Relaxed surfaces of PRbNa2 (Fm-3m)

Miller indices refer to the conventional cell with roughly a = 7.2 Å. A slab's termination, or an adsorbate's site, needn't be the most stable one. Unless it was free, the lattice is the bulk crystal's, which may come from another functional.

A (100) slab (16 Na, 8 P and 8 Rb atoms), relaxed in r2SCAN:
32
Lattice="7.3393 0 0 0 7.3393 0 0 0 30.5787" pbc="T T F"
Na 5.505 1.835 8.568
Na 5.505 5.505 8.568
Rb 0.855 0 8.848
Rb 2.815 3.67 8.848
P 3.857 0 9.83
P 7.152 3.67 9.83
Na 1.835 1.835 11.647
Na 5.505 1.835 11.553
Na 1.835 5.505 11.647
Na 5.505 5.505 11.553
Rb 3.754 0 13.449
Rb 7.255 3.67 13.449
P 0.058 0 13.468
P 3.612 3.67 13.468
Na 1.835 1.835 15.231
Na 1.835 5.505 15.231
Na 5.505 1.835 15.348
Na 5.505 5.505 15.348
Rb 0.084 0 17.129
P 3.728 0 17.111
Rb 3.586 3.67 17.129
P 7.281 3.67 17.111
Na 5.505 1.835 18.932
Na 5.505 5.505 18.932
Na 1.835 1.835 19.026
Na 1.835 5.505 19.026
P 0.188 0 20.749
P 3.482 3.67 20.749
Rb 4.525 0 21.731
Rb 6.484 3.67 21.731
Na 1.835 1.835 22.011
Na 1.835 5.505 22.011

A (100) slab (8 Na, 4 P and 4 Rb atoms), relaxed in r2SCAN with the first 8 atoms held:
16
Lattice="5.1897 0 0 0 5.1897 0 0 0 28.7439" pbc="T T F"
Rb 0 0 11.62
P 2.595 2.595 11.62
Na 2.595 0 13.455
Na 0 2.595 13.455
P 0 0 15.289
Rb 2.595 2.595 15.289
Na 2.595 0 17.124
Na 0 2.595 17.124
Rb 2.595 2.595 6.995
P 0 0 8.18
Na 2.595 0 9.558
Na 0 2.595 9.558
Rb 0 0 18.882
P 2.595 2.595 19.106
Na 2.595 0 20.986
Na 0 2.595 20.986

A (331) slab (28 Na, 14 P and 14 Rb atoms), relaxed in r2SCAN with the first 22 atoms held:
56
Lattice="10.3794 0 0 2.5949 11.3107 0 0 0 27.6863" pbc="T T F"
Na 2.595 10.12 11.738
Na 7.785 10.12 11.738
P 5.19 8.334 12.159
P 10.379 8.334 12.159
Na 2.595 6.548 12.58
Na 7.785 6.548 12.58
Rb 5.19 4.762 13.001
Rb 10.379 4.762 13.001
Na 2.595 2.976 13.422
Na 7.785 2.976 13.422
P 5.19 1.191 13.843
P 10.379 1.191 13.843
Na 5.19 10.715 14.264
Na 10.379 10.715 14.264
Rb 2.595 8.929 14.685
Rb 7.785 8.929 14.685
Na 5.19 7.144 15.106
Na 10.379 7.144 15.106
P 2.595 5.358 15.527
P 7.785 5.358 15.527
Na 5.19 3.572 15.948
Na 10.379 3.572 15.948
Na 5.204 10.977 7.719
Na 10.34 11.088 7.716
Rb 5.261 3.401 7.769
Na 1.792 2.636 8.576
Na 8.792 2.752 8.555
P 5.164 0.22 8.781
P 10.382 0.388 8.793
Rb 2.497 8.146 9.301
Rb 7.865 8.097 9.29
Na 10.383 5.734 10.197
Na 5.184 6.018 10.345
P 2.663 4.369 10.541
P 7.711 4.359 10.531
Na 5.166 2.416 10.861
Rb 7.728 0.435 11.04
Rb 2.644 0.377 11.054
Na 10.402 2.292 11.122
Na 5.167 0.089 16.564
Rb 7.841 1.947 16.646
Rb 2.546 2.004 16.632
Na 2.618 11.276 16.825
P 5.122 9.322 17.145
P 10.452 9.333 17.155
Na 2.6 7.674 17.341
Na 7.781 7.957 17.489
Rb 5.288 5.546 18.385
Rb 10.299 5.595 18.396
P 5.187 1.994 18.893
P 10.405 2.161 18.905
Na 9.372 10.94 19.131
Na 5.992 11.056 19.11
Rb 2.523 10.29 19.917
Na 7.824 2.604 19.97
Na 2.58 2.714 19.967

A (111) slab (16 Na, 8 P and 8 Rb atoms), relaxed in r2SCAN:
32
Lattice="5.1897 0 0 0 8.9888 0 0 0 32.8495" pbc="T T F"
Rb 0 3.127 7.781
Na 0 6.445 8.864
Na 2.595 1.266 9.166
P 2.595 4.443 9.857
P 0 0.108 10.04
Na 2.595 7.417 10.398
Na 0 3.029 11.034
Rb 0 6.094 12.105
Rb 2.595 1.386 12.223
Na 2.595 4.5 13.186
Na 0 0.003 13.31
P 0 3 14.261
P 2.595 7.495 14.342
Na 0 6.012 15.328
Na 2.595 1.481 15.384
Rb 2.595 4.511 16.361
Rb 0 8.972 16.489
Na 0 3.013 17.465
Na 2.595 7.471 17.522
P 0 5.989 18.508
P 2.595 1.495 18.589
Na 2.595 4.491 19.54
Na 0 8.983 19.664
Rb 0 3.108 20.626
Rb 2.595 7.389 20.745
Na 2.595 1.465 21.815
Na 0 6.066 22.452
P 2.595 4.387 22.809
P 0 0.051 22.992
Na 0 3.228 23.684
Na 2.595 7.038 23.986
Rb 2.595 1.368 25.068

A (210) slab (28 Na, 14 P and 14 Rb atoms), relaxed in r2SCAN with the first 20 atoms held:
56
Lattice="8.9888 0 0 -2.9963 13.3997 0 0 0 27.3879" pbc="T T F"
P 5.993 1.34 12.053
Rb 7.491 4.69 12.053
P 0 8.04 12.053
Rb 1.498 11.39 12.053
Na 2.996 0.67 12.873
Na 4.494 4.02 12.873
Na 5.993 7.37 12.873
Na -1.498 10.72 12.873
Rb 0 0 13.694
P 1.498 3.35 13.694
Rb 2.996 6.7 13.694
P 4.494 10.05 13.694
Na 7.491 2.68 14.515
Na 0 6.03 14.515
Na 1.498 9.38 14.515
Na 2.996 12.73 14.515
Rb 4.494 2.01 15.335
P 5.993 5.36 15.335
Rb -1.498 8.71 15.335
P 0 12.06 15.335
Rb 8.791 0.283 7.811
Na 2.324 4.773 8.021
Na 3.922 8.2 8.13
Na 6.635 5.523 8.305
P -0.15 3.896 8.927
Rb 0.588 7.698 8.864
Na 0.296 11.427 8.88
P 3.032 10.655 8.977
Na 2.586 13.304 9.662
Na 6.175 3.138 9.785
P 4.273 5.884 9.909
Rb 6.351 9.367 10.101
Rb 2.819 2.357 10.163
P -1.523 12.7 10.616
Na -0.179 1.797 11.062
Na 1.434 5.313 11.168
Na 2.903 8.736 11.191
Na 4.704 11.814 11.186
Na 1.562 1.387 16.22
Na 4.285 8.285 16.202
Na 6.086 11.363 16.196
Na 3.175 4.903 16.326
P 1.523 7.4 16.772
Rb 0.177 4.343 17.225
Rb 2.638 10.733 17.287
P 7.712 0.816 17.479
Na 5.81 3.562 17.603
Na 6.403 6.795 17.726
P 5.957 9.445 18.411
P 3.146 2.804 18.461
Na -0.296 8.673 18.508
Rb -0.588 12.402 18.524
Na 5.35 1.176 19.083
Na 5.067 11.899 19.258
Na 0.672 1.927 19.367
Rb 3.194 6.417 19.577
